Relaxed structures: Cmcm AgCuS(110) on Pm-3m LaAlO3(110)

2 cells of AgCuS(110) on 3 of LaAlO3(110), with [1-10] along [001]; the film is strained by −1.3% and −3.0% in the plane and +2.5% along its normal. The learned potential PET-MAD placed the film on the substrate, for up to three pairs of terminations. DFT then relaxed up to 6 Å on each side of the interface, with the rest of the substrate held and the rest of the film rigid, and the same atoms of each slab alone.

The interface (28 Ag, 21 Al, 28 Cu, 21 La, 63 O and 28 S atoms), relaxed in r2SCAN+rVV10:
189
Lattice="3.7748 0 0 0 16.0153 0 0 0 56" pbc="T T F"
O 1.888 4.324 6.503
O 1.888 9.662 6.503
O 1.888 15 6.503
O 0.001 2.529 7.404
O 0.001 7.867 7.404
O 0.001 13.205 7.404
La 0.001 5.275 7.468
La 0.001 10.613 7.468
La 0.001 15.952 7.468
Al 1.889 2.825 7.577
Al 1.889 8.163 7.577
Al 1.889 13.501 7.577
O 1.889 1.278 8.712
O 1.889 6.617 8.712
O 1.889 11.955 8.712
O 1.887 3.895 9.03
O 1.887 9.234 9.03
O 1.887 14.572 9.03
O 0 0.019 10.188
Al 1.888 0.004 10.187
La 3.773 2.647 10.213
Al 1.888 5.342 10.187
O 0 5.357 10.188
La 3.773 7.986 10.213
O 0 10.696 10.188
Al 1.888 10.68 10.187
La 3.773 13.324 10.213
O 1.888 1.38 11.481
O 1.888 6.718 11.481
O 1.888 12.057 11.481
O 1.89 4.064 11.596
O 1.89 9.403 11.596
O 1.89 14.741 11.596
La 0 0 12.864
O 0 2.669 12.864
Al 1.887 2.669 12.864
La 0 5.338 12.864
O 0 8.008 12.864
Al 1.887 8.008 12.864
La 0 10.677 12.864
O 0 13.346 12.864
Al 1.887 13.346 12.864
O 1.887 1.335 14.198
O 1.887 4.004 14.198
O 1.887 6.673 14.198
O 1.887 9.342 14.198
O 1.887 12.011 14.198
O 1.887 14.681 14.198
O 0 0 15.533
Al 1.887 0 15.533
La 0 2.669 15.533
O 0 5.338 15.533
Al 1.887 5.338 15.533
La 0 8.008 15.533
O 0 10.677 15.533
Al 1.887 10.677 15.533
La 0 13.346 15.533
O 1.887 1.335 16.867
O 1.887 4.004 16.867
O 1.887 6.673 16.867
O 1.887 9.342 16.867
O 1.887 12.011 16.867
O 1.887 14.681 16.867
La 0 0 18.202
O 0 2.669 18.202
Al 1.887 2.669 18.202
La 0 5.338 18.202
O 0 8.008 18.202
Al 1.887 8.008 18.202
La 0 10.677 18.202
O 0 13.346 18.202
Al 1.887 13.346 18.202
O 1.887 4.072 19.461
O 1.888 9.411 19.471
O 1.89 14.749 19.479
O 1.89 1.395 19.622
O 1.887 6.73 19.598
O 1.888 12.073 19.622
La 3.774 8.004 20.842
O 0.002 0.027 20.905
La 0.002 2.64 20.852
Al 1.885 5.333 20.864
O 3.772 5.365 20.875
O 0 10.699 20.896
Al 1.888 10.671 20.906
La 0.003 13.331 20.877
Al 1.89 16.005 20.914
O 1.891 3.889 22.011
O 1.887 9.193 22.027
O 1.891 14.55 22.051
O 1.895 1.208 22.448
O 1.882 6.552 22.374
O 1.893 11.888 22.444
Al 1.893 2.798 23.423
Al 1.883 8.083 23.437
O 0.004 2.62 23.492
Al 1.896 13.471 23.478
La 3.769 5.299 23.588
O 3.77 7.83 23.587
O 0.012 13.259 23.594
La 3.77 10.633 23.718
La 0.016 15.981 23.758
O 1.873 4.272 24.558
O 1.876 9.478 24.558
O 1.92 14.9 24.642
Cu 1.574 3.217 26.184
Cu 1.868 10.246 26.353
Ag 2.401 13.356 26.452
S 3.467 2.159 26.634
S 3.745 11.255 26.763
S 1.75 6.651 27.17
Ag 3.698 8.49 27.44
Ag 3.63 4.832 27.536
Ag 1.838 0.599 27.786
S 0.677 14.478 27.975
Cu 3.596 2.471 28.837
Cu 3.413 10.759 28.889
Cu 2.504 14.438 29.227
Cu 2.347 6.663 29.256
S 1.67 2.7 30.073
S 1.559 10.592 30.067
Ag 0.64 0.445 30.521
Ag 0.318 4.698 30.513
Ag 0.27 8.58 30.497
Ag 0.566 12.792 30.527
S 2.864 6.638 31.401
S 2.864 14.646 31.401
Cu 1.536 2.635 32.261
Cu 1.536 10.642 32.261
Cu 0.965 6.638 32.643
Cu 0.965 14.646 32.643
S 3.411 2.634 33.503
S 3.411 10.642 33.503
Ag 2.216 0.631 34.192
Ag 2.216 4.638 34.191
Ag 2.216 8.639 34.192
Ag 2.216 12.645 34.191
S 1.017 6.638 34.879
S 1.017 14.646 34.879
Cu 3.463 2.635 35.739
Cu 3.463 10.642 35.739
Cu 2.893 6.638 36.122
Cu 2.893 14.646 36.122
S 1.564 2.634 36.981
S 1.564 10.642 36.981
Ag 0.368 0.631 37.67
Ag 0.369 4.638 37.669
Ag 0.368 8.639 37.67
Ag 0.369 12.645 37.669
S 2.945 6.638 38.358
S 2.945 14.646 38.358
Cu 1.616 2.635 39.218
Cu 1.616 10.642 39.218
Cu 1.046 6.638 39.6
Cu 1.046 14.646 39.6
S 3.491 2.634 40.459
S 3.491 10.642 40.459
Ag 2.296 0.631 41.148
Ag 2.297 4.638 41.147
Ag 2.296 8.639 41.148
Ag 2.297 12.645 41.147
S 1.098 6.638 41.836
S 1.098 14.646 41.836
Cu 3.544 2.635 42.696
Cu 3.544 10.642 42.696
Cu 2.973 6.638 43.078
Cu 2.973 14.646 43.078
S 1.644 2.634 43.938
S 1.644 10.642 43.938
Ag 0.328 0.694 44.704
Ag 0.33 4.577 44.7
Ag 0.328 8.702 44.704
Ag 0.33 12.585 44.7
S 2.92 6.639 45.311
S 2.92 14.646 45.311
Cu 1.752 2.632 46.147
Cu 1.752 10.639 46.147
Cu 1.019 6.635 46.517
Cu 1.019 14.642 46.517
S 3.606 2.637 47.489
S 3.606 10.645 47.489
Ag 2.178 0.74 48.025
Ag 2.155 4.524 48.023
Ag 2.178 8.748 48.025
Ag 2.155 12.531 48.023
S 1.139 6.645 48.774
S 1.139 14.653 48.774
Cu 3.026 6.605 49.609
Cu 3.026 14.613 49.609

The strained slab of Cmcm AgCuS(110) alone (28 Ag, 28 Cu and 28 S atoms), relaxed in r2SCAN+rVV10:
84
Lattice="3.7748 0 0 0 16.0153 0 0 0 38.4" pbc="T T F"
S 0.197 2.431 7.529
S 0.197 10.66 7.529
Cu 2.087 2.935 8.383
Cu 2.087 10.155 8.384
Ag 3.021 0.387 8.512
Ag 3.018 12.702 8.513
S 2.071 6.546 8.579
Ag 0.209 4.819 8.704
Ag 0.208 8.271 8.702
S 1.555 14.553 9.128
Cu 0.22 2.457 10.004
Cu 0.221 10.632 10.004
Cu 3.421 14.552 10.432
Cu 2.783 6.544 10.591
S 2.094 2.545 11.291
S 2.095 10.539 11.29
Ag 0.864 4.624 11.725
Ag 0.861 8.463 11.726
Ag 0.927 0.486 11.906
Ag 0.94 12.607 11.897
S 3.394 6.542 12.659
S 3.394 14.55 12.659
Cu 2.065 2.538 13.519
Cu 2.065 10.546 13.519
Cu 1.494 6.542 13.902
Cu 1.494 14.549 13.902
S 0.165 2.538 14.761
S 0.165 10.546 14.761
Ag 2.746 4.542 15.449
Ag 2.746 12.549 15.449
Ag 2.745 0.535 15.45
Ag 2.745 8.543 15.45
S 1.546 6.542 16.137
S 1.546 14.55 16.137
Cu 0.218 2.538 16.998
Cu 0.218 10.546 16.998
Cu 3.422 6.542 17.38
Cu 3.422 14.549 17.38
S 2.093 2.538 18.239
S 2.093 10.546 18.239
Ag 0.898 0.535 18.928
Ag 0.899 4.542 18.927
Ag 0.898 8.543 18.928
Ag 0.899 12.549 18.927
S 3.474 6.542 19.616
S 3.474 14.55 19.616
Cu 2.146 2.538 20.476
Cu 2.146 10.546 20.476
Cu 1.575 6.542 20.858
Cu 1.575 14.549 20.858
S 0.246 2.538 21.718
S 0.246 10.546 21.718
Ag 2.825 0.535 22.407
Ag 2.826 4.542 22.406
Ag 2.825 8.543 22.407
Ag 2.826 12.549 22.406
S 1.627 6.542 23.094
S 1.627 14.55 23.094
Cu 0.298 2.538 23.954
Cu 0.298 10.546 23.954
Cu 3.503 6.542 24.337
Cu 3.503 14.549 24.337
S 2.174 2.538 25.196
S 2.174 10.546 25.196
Ag 0.857 0.598 25.962
Ag 0.86 4.481 25.959
Ag 0.857 8.605 25.962
Ag 0.86 12.489 25.959
S 3.45 6.543 26.57
S 3.45 14.55 26.57
Cu 2.281 2.536 27.406
Cu 2.281 10.543 27.406
Cu 1.549 6.538 27.775
Cu 1.549 14.546 27.775
S 0.36 2.541 28.747
S 0.36 10.548 28.747
Ag 2.708 0.644 29.283
Ag 2.685 4.427 29.282
Ag 2.708 8.651 29.283
Ag 2.685 12.435 29.282
S 1.668 6.549 30.032
S 1.668 14.556 30.032
Cu 3.555 6.509 30.867
Cu 3.555 14.517 30.867
